Relaxed structures: amorphous Si58Al15B14Sr13 oxynitride with 36% N

A learned potential made each cell by melting and quenching, and DFT then relaxed it at 0 K.

A cell of the glass, with its volume free (Al6B6N22O38Si24Sr5), relaxed in r2SCAN+rVV10:
101
Lattice="10.7562 0 0 0 10.7562 0 0 0 10.7562" pbc="T T T"
O 4.621 6.175 0.08
O 4.345 0.931 0.152
B 4.212 2.299 0.196
N 8.375 8.031 0.195
Al 4.293 9.944 0.264
O 5.312 3.012 0.459
N 9.158 5.457 1.044
O 5.229 8.679 1.048
O 2.081 6.464 1.081
O 0.73 3.176 1.259
Si 5.229 7.106 1.276
O 2.851 9.874 1.314
O 7.726 10.716 1.274
Sr 0.41 8.383 1.44
Si 8.285 6.843 1.451
O 6.698 6.51 1.778
O 2.669 1.708 2.324
O 2.96 4.315 2.394
Si 2.824 5.949 2.411
Si 2.508 0.095 2.545
Si 1.828 3.097 2.503
Sr 5.638 3.971 2.464
Si 7.912 0.805 2.623
O 7.376 2.314 2.624
O 4.311 6.555 2.555
O 0.907 10.484 2.642
Sr 9.417 3.622 2.695
O 9.571 1.063 2.776
O 9.102 7.315 2.835
O 1.851 6.529 3.557
Si 10.529 0.152 3.704
N 0.867 3.335 3.817
O 3.068 10.52 3.991
N 7.566 0.04 4.149
O 9.874 9.482 4.14
O 8.247 5.287 4.323
Si 8.907 6.845 4.416
O 5.374 1.991 4.51
O 4.914 9.136 4.817
N 7.679 8.008 4.92
Si 8.417 9.56 4.913
O 0.265 0.894 5.029
N 5.668 4.302 5.147
Si 1.488 7.023 5.062
Al 6.874 1.344 5.188
Si 0.84 2.431 5.2
N 10.476 6.61 5.228
Si 3.368 9.561 5.289
B 5.151 2.982 5.396
Si 7.411 4.356 5.436
O 5.272 6.801 5.487
Si 6.025 8.214 5.544
N 2.151 8.41 5.611
O 2.35 2.262 5.74
N 7.996 2.802 5.662
Al 0.209 5.029 6.14
O 1.993 5.663 6.12
N 10.596 3.249 6.296
Si 5.521 5.514 6.395
O 8.79 9.781 6.516
O 4.645 2.65 6.636
N 3.465 10.621 6.644
Si 3.377 1.573 6.749
N 7.221 5.383 6.804
O 6.747 0.742 6.851
Si 9.153 2.673 6.948
O 6.121 8.816 7.039
Si 8.014 0.025 7.571
O 9.166 1.212 7.711
Si 2.809 5.341 7.654
N 4.478 5.443 7.692
O 0.085 5.406 7.84
Sr 0.369 8.126 7.844
O 8.682 3.625 8.213
N 2.046 3.907 8.273
N 3.172 1.531 8.427
Si 7.794 4.987 8.361
Si 3.188 10.504 8.383
B 0.758 4.476 8.59
O 2.373 6.548 8.701
Si 6.028 9.022 8.664
Sr 5.928 2.107 8.973
N 1.62 10.051 8.967
N 7.421 10.121 9.027
B 2.443 2.595 9.178
N 8.645 6.208 9.19
N 4.483 9.642 9.164
O 6.512 4.582 9.264
Al 5.377 5.951 9.295
N 6.479 7.473 9.255
Si 0.62 0.386 9.701
N 0.945 2.025 9.801
B 7.818 7.287 9.758
N 0.38 4.491 10.018
Al 1.695 6.069 10.223
O 0.198 7.028 10.176
Si 9.862 5.754 10.335
O 3.134 3.015 10.382
O 10.082 10.445 10.38
B 0.666 3.157 10.65
Al 8.347 9.879 10.645

A cell of the glass, with its volume free (Al6B6N22O39Si24Sr6), relaxed in r2SCAN+rVV10:
103
Lattice="11.024 0 0 0 11.024 0 0 0 11.024" pbc="T T T"
N 6.175 1.523 0.202
N 2.495 2.367 0.473
N 3.653 10.926 0.519
O 7.717 3.642 0.674
O 5.596 5.883 0.749
Si 5.535 11.011 0.671
O 3.585 4.888 0.763
Sr 9.834 4.97 0.791
O 9.278 7.596 0.795
Si 6.624 2.695 1.51
O 10.292 10.773 1.671
Si 4.826 5.131 1.984
Si 2.179 2.27 2.209
N 5.484 3.649 2.329
Si 3.653 10.863 2.297
O 0.631 1.826 2.399
N 5.382 10.718 2.425
O 7.853 6.139 2.492
Al 8.675 7.778 2.461
O 7.396 8.951 2.47
O 7.411 1.825 2.621
O 2.323 3.826 2.712
O 2.828 9.438 2.718
Si 10.891 0.49 2.968
N 3.149 1.207 3.035
N 4.026 6.086 3.204
N 10.081 4.92 3.311
Si 6.282 9.621 3.428
Al 3.574 7.963 3.639
Si 8.496 5.273 3.684
Si 2.809 4.99 3.776
O 0.862 10.482 3.83
O 1.519 5.994 3.875
O 9.821 1.076 4.011
Al 8.377 1.988 4.038
O 9.569 7.843 3.96
O 5.225 8.477 3.965
B 1.885 9.603 3.953
Sr 5.008 2.232 4.348
O 7.964 3.786 4.374
Si 0.152 5.369 4.439
O 6.91 10.231 4.834
N 2.398 8.729 4.932
N 3.155 4.223 5.226
N 8.028 6.049 5.206
Si 9.302 7.244 5.446
O 7.54 1.645 5.513
O 0.614 4.029 5.556
Sr 5.577 6.746 5.752
B 2.048 3.601 5.867
N 10.593 6.171 5.857
Si 7.751 4.501 5.952
Si 6.969 0.265 6.124
O 5.391 0.702 6.367
O 6.23 4.403 6.38
O 8.989 8.288 6.574
Al 2.641 9.2 6.713
O 2.164 2.717 6.841
Si 10.586 4.753 6.795
O 3.158 10.901 6.811
N 9.012 4.035 7.041
Sr 4.269 3.724 7.52
N 3.958 8.069 7.5
N 7.872 10.76 7.506
Sr 1.018 0.846 7.604
O 6.408 8.2 7.646
O 9.77 1.794 7.749
Si 4.407 0.434 7.787
B 5.191 8.822 7.818
Al 8.036 8.94 7.833
B 8.829 2.847 7.905
O 1.383 9.365 8.011
O 0.436 4.687 8.116
O 5.161 10.096 8.276
O 5.349 1.736 8.503
Si 8.655 0.791 8.594
N 7.857 2.332 8.859
O 2.016 6.622 8.874
O 3.254 0.956 9.028
Si 3.383 7.488 9.018
Si 0.799 5.657 9.398
O 8.644 8.403 9.386
O 3.453 4.183 9.632
O 4.586 6.501 9.57
Si 6.301 2.35 9.651
O 10.455 6.499 9.654
Si 1.45 9.497 9.663
O 9.318 0.162 9.894
N 5.992 4.024 9.985
N 3.043 8.827 10.09
N 1.197 0.136 10.214
O 7.995 5.497 10.238
Si 9.894 7.887 10.298
Si 4.711 5.093 10.443
Si 2.632 0.941 10.545
N 0.099 8.951 10.483
B 7.276 4.478 10.614
N 1.015 4.726 10.747
B 4.063 9.615 10.763
N 5.473 9.56 10.834
Si 2.441 3.96 10.928
Sr 6.872 7.612 10.862
Al 10.598 10.664 10.991

A cell of the glass, with its volume free (Al6B5N21O38Si24Sr5), relaxed in r2SCAN+rVV10:
99
Lattice="11.1078 0 0 0 11.1078 0 0 0 11.1078" pbc="T T T"
O 6.552 6.481 0.123
O 4.265 10.28 0.102
O 0.547 0.755 0.152
N 6.405 4.047 0.222
Si 5.237 5.289 0.228
Al 7.925 5.115 0.286
N 2.623 7.575 0.251
O 5.71 1.335 0.851
Si 10.779 10.559 0.936
Si 6.595 7.998 0.969
O 3.016 1.106 1.123
Si 4.485 0.329 1.198
Al 1.172 7.93 1.517
Si 3.67 7.152 1.586
O 0.924 9.719 1.59
N 4.495 5.611 1.702
N 8.03 8.128 1.74
N 8.813 5.379 1.813
O 10.673 7.396 1.906
N 5.098 8.202 1.894
N 9.838 0.245 2.028
O 9.599 3.1 2.154
Si 9.146 6.99 2.247
B 9.037 4.263 2.662
N 2.377 7.216 2.696
O 4.549 10.793 2.685
Si 9.661 1.643 2.956
Sr 1.666 0.192 3.34
Al 5.124 5.13 3.346
Si 4.978 9.253 3.28
O 5.949 3.578 3.45
O 8.1 1.663 3.649
Sr 8.537 9.789 3.652
O 9.009 6.949 3.962
O 10.845 1.647 4.071
N 8.519 4.286 4.053
Si 7.322 3.027 4.192
Si 2.968 7.322 4.231
O 3.663 8.844 4.198
N 6.259 9.252 4.332
N 3.98 5.977 4.594
O 6.452 5.994 4.7
Si 8.138 5.809 4.795
O 1.792 7.52 5.359
O 1.19 10.284 5.365
O 6.892 2.821 5.726
Si 5.147 6.158 5.825
Si 5.942 9.083 5.943
O 9.076 10.262 5.988
Si 1.424 8.939 6.171
Sr 10.992 5.808 6.252
O 8.546 5.926 6.328
Sr 10.69 0.86 6.388
N 5.003 7.71 6.578
O 5.153 10.379 6.575
Al 5.59 3.224 6.709
O 0.037 8.39 6.785
O 7.312 8.889 6.863
N 5.21 4.956 7.039
B 8.577 9.518 6.958
O 2.617 9.09 7.275
O 7.203 0.756 7.447
N 4.722 1.834 7.491
Si 5.622 0.401 7.609
Si 3.772 8.072 7.75
B 10.327 8.107 7.876
O 9.106 2.319 8.109
N 9.263 9.065 8.218
N 2.776 3.615 8.263
Al 3.9 5.062 8.328
O 2.978 6.689 8.25
N 10.348 6.839 8.381
Sr 7.742 6.944 8.452
O 11.001 0.039 8.576
N 10.797 4.049 8.554
Si 3.643 2.257 8.745
Si 7.989 1.296 8.761
B 9.971 2.978 8.963
O 4.476 8.6 9.099
O 5.56 10.943 9.127
Si 9.871 10.293 9.281
O 2.763 1.005 9.437
Al 1.383 3.967 9.362
Si 10.58 5.59 9.413
O 8.544 0.083 9.619
O 7.037 2.167 9.694
N 1.106 5.664 10.015
Si 5.198 9.68 10.043
O 4.507 2.645 10.098
O 9.075 5.387 10.116
N 4.1 5.522 10.105
Si 2.597 6.427 10.161
O 10 2.399 10.269
O 6.477 8.972 10.727
B 0.091 2.126 10.814
Si 5.948 2.518 10.826
N 1.3 2.837 10.784
O 10.267 9.697 10.766
Si 2.127 1.376 10.886

A cell of the glass, with its volume free (Al6B6N20O37Si22Sr5), relaxed in r2SCAN+rVV10:
96
Lattice="10.5755 0 0 0 10.5755 0 0 0 10.5755" pbc="T T T"
O 3.1 0.367 0.085
N 7.698 0.803 0.123
N 0.393 1.108 0.083
Si 7.964 8.24 0.199
N 1.212 9.03 0.235
O 0.721 4.286 0.296
O 9.33 9.203 0.393
N 4.133 7.786 0.527
O 6.605 9.004 0.558
Si 1.615 0.091 0.668
Al 9.343 0.512 0.762
O 5.031 2.121 0.837
Al 2.269 7.684 0.931
N 7.715 3.397 1.131
O 8.136 6.96 1.22
Al 6.703 1.775 1.316
Sr 4.635 4.468 1.392
Si 5.328 8.506 1.42
Si 0.888 4.896 1.801
O 0.799 6.714 1.789
B 7.255 6.562 2.2
N 4.674 9.855 2.244
N 1.876 0.263 2.384
Si 8.46 4.064 2.512
O 10.02 4.506 2.498
N 2.324 4.557 2.515
O 9.475 0.757 2.63
N 6.116 7.41 2.556
O 7.441 5.357 2.83
O 2.456 8.292 2.825
N 6.592 0.912 2.916
Si 3.159 9.956 3.023
Si 0.87 7.729 3.131
B 5.841 10.339 3.069
Al 0.367 0.105 3.411
O 10.516 8.977 3.397
O 4.67 4.059 3.732
Al 8.135 1.198 3.776
O 8.305 3.009 3.807
B 6.237 7.944 3.891
Si 3.086 4.206 3.958
N 6.062 9.356 4.168
O 0.716 6.69 4.336
O 2.455 2.8 4.574
N 3.506 0.005 4.669
O 6.608 7.077 4.911
O 0.904 0.788 5.014
O 8.948 5.431 5.018
O 2.856 5.396 5.093
Si 2.478 1.338 5.243
Sr 6.522 4.489 5.196
O 8.386 0.53 5.402
Si 4.952 9.872 5.381
Si 1.756 6.439 5.594
Sr 9.995 3.277 5.851
Si 9.693 6.389 5.989
N 4.798 8.406 6.229
O 5.848 0.352 6.264
N 2.091 7.889 6.276
O 9.751 7.97 6.331
Si 6.266 7.613 6.443
O 0.557 5.604 6.466
Si 7.408 10.428 6.55
O 2.69 1.651 6.848
N 7.457 8.732 6.99
O 8.096 4.019 7.133
Sr 0.844 9.81 7.138
O 6.037 6.129 7.191
Si 3.434 8.17 7.205
N 4.04 4.081 7.3
O 8.852 6.235 7.555
O 7.844 0.582 7.945
Si 2.923 2.987 7.883
Si 8.819 7.98 7.931
B 8.165 5.005 8.004
Si 4.699 5.423 7.97
N 3.33 9.629 8.072
N 3.72 6.844 8.211
O 1.325 3.319 8.312
B 4.368 10.262 8.549
N 10.278 8.371 8.815
Sr 0.7 5.832 8.92
N 5.274 0.501 9.178
Si 6.964 1.065 9.23
O 6.756 2.7 9.231
O 7.834 7.75 9.275
O 3.415 2.54 9.392
O 9.41 3.011 9.428
O 7.899 5.026 9.35
O 4.964 5.414 9.672
Al 0.479 2.792 9.901
Si 3.897 6.69 9.874
Si 7.988 3.501 9.994
B 10.533 8.832 10.12
Si 4.211 1.421 10.225
O 2.436 6.223 10.45

A cell of the glass, with its volume free (Al6B6N22O38Si24Sr5), relaxed in r2SCAN+rVV10:
101
Lattice="10.8256 0 0 0 10.8256 0 0 0 10.8256" pbc="T T T"
O 7.47 5.035 -0.001
Si 10.326 8.001 0.141
Al 6.485 0.989 0.151
N 8.647 8.574 0.241
O 1.779 0.702 0.496
Al 9.105 4.756 0.539
O 0.093 5.016 0.545
Si 5.998 5.138 0.538
O 8.305 0.456 0.588
O 9.233 2.98 0.603
N 6.104 10.012 0.618
O 3.495 8.693 1.036
Si 7.73 9.719 1.143
Si 4.433 10.009 1.062
N 2.86 5.872 1.195
Si 8.442 1.938 1.54
N 6.721 2.2 1.54
N 0.45 7.6 1.496
N 2.293 2.985 1.71
O 3.948 0.571 1.826
Al 2.372 7.586 1.812
Si 2.468 1.358 1.918
Si 0.02 5.961 1.874
O 9.219 5.795 2.093
Si 2.475 4.561 2.246
O 5.898 5.311 2.178
N 7.861 9.495 2.805
O 9.098 1.704 2.942
B 6.295 1.996 2.879
N 1.086 5.306 3.008
O 5.054 9.287 3.178
O 1.77 0.706 3.255
O 6.154 0.828 3.538
Si 5.252 4.619 3.497
O 2.688 8.028 3.511
N 3.591 4.453 3.555
Si 6.495 10.067 3.638
Sr 10.236 10.718 3.642
O 6.053 3.128 3.73
Sr 8.532 7.166 4.054
B 0.667 4.854 4.299
Si 3.89 8.828 4.268
B 2.912 3.486 4.431
O 3.499 2.319 4.812
Al 2.573 0.825 4.869
N 1.541 3.807 4.864
N 5.758 5.224 5.003
N 10.469 5.577 4.994
O 10.428 8.652 5.126
O 3.295 10.069 5.109
O 8.166 4.202 5.216
O 6.542 9.739 5.19
Al 6.606 3.555 5.442
O 4.457 7.709 5.353
Sr 1.438 7.217 5.66
Si 9.437 4.741 6.005
Si 4.956 6.292 5.987
O 9.24 10.485 6.026
N 1.288 1.295 6.159
B 10.215 9.493 6.166
Si 1.058 3 6.27
Al 7.647 9.897 6.478
O 6.361 2.334 6.629
N 10.251 3.368 6.645
O 3.539 5.669 6.591
O 7.979 8.172 6.664
O 5.955 6.608 7.276
N 0.291 9.668 7.306
N 8.804 5.73 7.392
O 1.968 3.638 7.514
Si 0.829 0.503 7.568
Si 7.571 6.911 7.555
Si 3.208 4.623 7.818
O 6.935 10.775 7.801
Si 6.819 1.572 7.98
Si 9.726 2.806 8.134
O 4.52 3.744 8.132
N 0.685 6.406 8.103
O 8.285 2.209 8.333
O 10.789 1.595 8.516
Si 10.06 5.775 8.619
O 2.429 7.997 8.603
B 1.91 6.643 8.695
Si 1.232 9.165 8.653
N 1.984 10.716 8.682
O 9.967 4.139 9.123
O 7.375 7.521 9.105
N 2.876 5.635 9.177
Sr 5.055 8.501 9.224
N 5.942 1.819 9.435
Si 4.685 2.922 9.55
O 3.227 2.12 9.694
Si 2.752 0.581 9.988
N 9.546 6.728 9.976
B 8.384 7.588 10.038
O 0.388 8.955 10.007
O 4.024 10.479 10.279
Sr 0.887 3.006 10.533
Si 3.75 5.561 10.647
O 5.173 6.493 10.717
N 4.734 4.112 10.766

A cell of the glass, with its volume free (Al6B5N21O37Si23Sr6), relaxed in r2SCAN+rVV10:
98
Lattice="10.9335 0 0 0 10.9335 0 0 0 10.9335" pbc="T T T"
O 3.277 7.002 0.058
N 2.311 3.982 0.215
Si 4.494 6.012 0.249
N 6.106 6.694 0.206
Sr 3.314 9.47 0.21
O 0.869 9.934 0.34
O 6.924 1.052 0.663
Sr 10.623 2.931 0.827
N 8.773 4.999 0.805
Al 9.482 6.66 0.899
N 5.981 9.403 0.932
Si 6.643 7.935 1.257
O 8.307 7.899 1.278
B 7.965 4.247 1.707
O 4.516 5.114 1.728
O 8.249 2.895 1.827
Al 2.831 4.26 1.867
O 10.868 7.064 1.861
Sr 10.164 9.503 1.898
Si 7.503 1.457 2.053
O 2.633 10.786 2.329
O 8.697 0.446 2.511
O 6.975 4.747 2.466
N 5.878 7.283 2.766
Si 5.68 5.585 2.908
N 0.093 1.689 2.953
Al 1.803 1.277 3.155
O 2.601 2.896 3.188
N 2.181 5.346 3.178
Al 0.971 6.655 3.195
O 6.472 1.454 3.285
Si 9.749 0.995 3.698
Si 2.817 9.943 3.711
O 4.365 9.488 3.798
O 1.896 8.504 3.872
Si 5.513 8.36 4.034
O 10.277 10.395 4.267
Si 2.129 4.126 4.36
O 5.345 5.114 4.396
O 6.977 8.998 4.418
N 2.066 0.163 4.741
Si 6.967 1.506 4.842
N 8.699 1.648 4.924
N 0.369 6.751 4.932
O 0.697 4.136 5.136
O 9.037 5.305 5.357
O 5.058 7.616 5.405
Si 0.546 10.599 5.381
O 6.026 2.559 5.537
O 3.237 3.764 5.535
Si 1.441 7.896 5.459
O 6.609 0.075 5.624
Al 4.989 3.918 5.622
B 7.144 9.688 5.596
Si 10.585 5.361 5.692
O 2.782 7.355 6.192
O 10.918 0.878 6.308
N 0.795 9.209 6.315
Sr 7.161 6.349 6.404
Si 9.45 1.696 6.504
B 4.168 7.4 6.475
O 10.046 3.118 6.917
N 7.566 9.26 6.858
Sr 2.46 1.553 7.033
O 5.512 4.435 7.23
N 10.865 5.457 7.489
O 9.082 7.454 7.529
B 8.763 8.827 7.525
Al 6.856 0.011 7.615
N 8.431 1.063 7.659
O 4.607 7.111 7.67
O 5.175 0.639 7.772
Si 0.474 9.387 8.018
Si 10.8 3.82 8.191
N 9.705 9.647 8.243
Si 10.321 6.778 8.375
N 1.452 3.35 8.486
O 0.657 7.798 8.585
Sr 2.641 5.901 8.655
N 1.425 10.567 8.701
Si 5.929 4.159 8.762
Si 8.926 0.098 8.986
Si 4.959 1.431 9.161
O 3.547 2.194 9.209
O 6.08 2.622 9.241
N 7.304 5.181 9.231
N 9.803 3.694 9.519
N 7.368 10.519 9.455
N 4.972 5.106 9.813
Si 2.182 2.865 9.928
O 9.698 6.436 9.913
Si 8.819 4.87 10.013
B 6.281 5.832 10.045
Si 0.73 0.135 10.148
O 10.029 0.593 10.117
O 4.916 0.317 10.342
O 1.455 1.527 10.659
Si 6.407 10.62 10.831
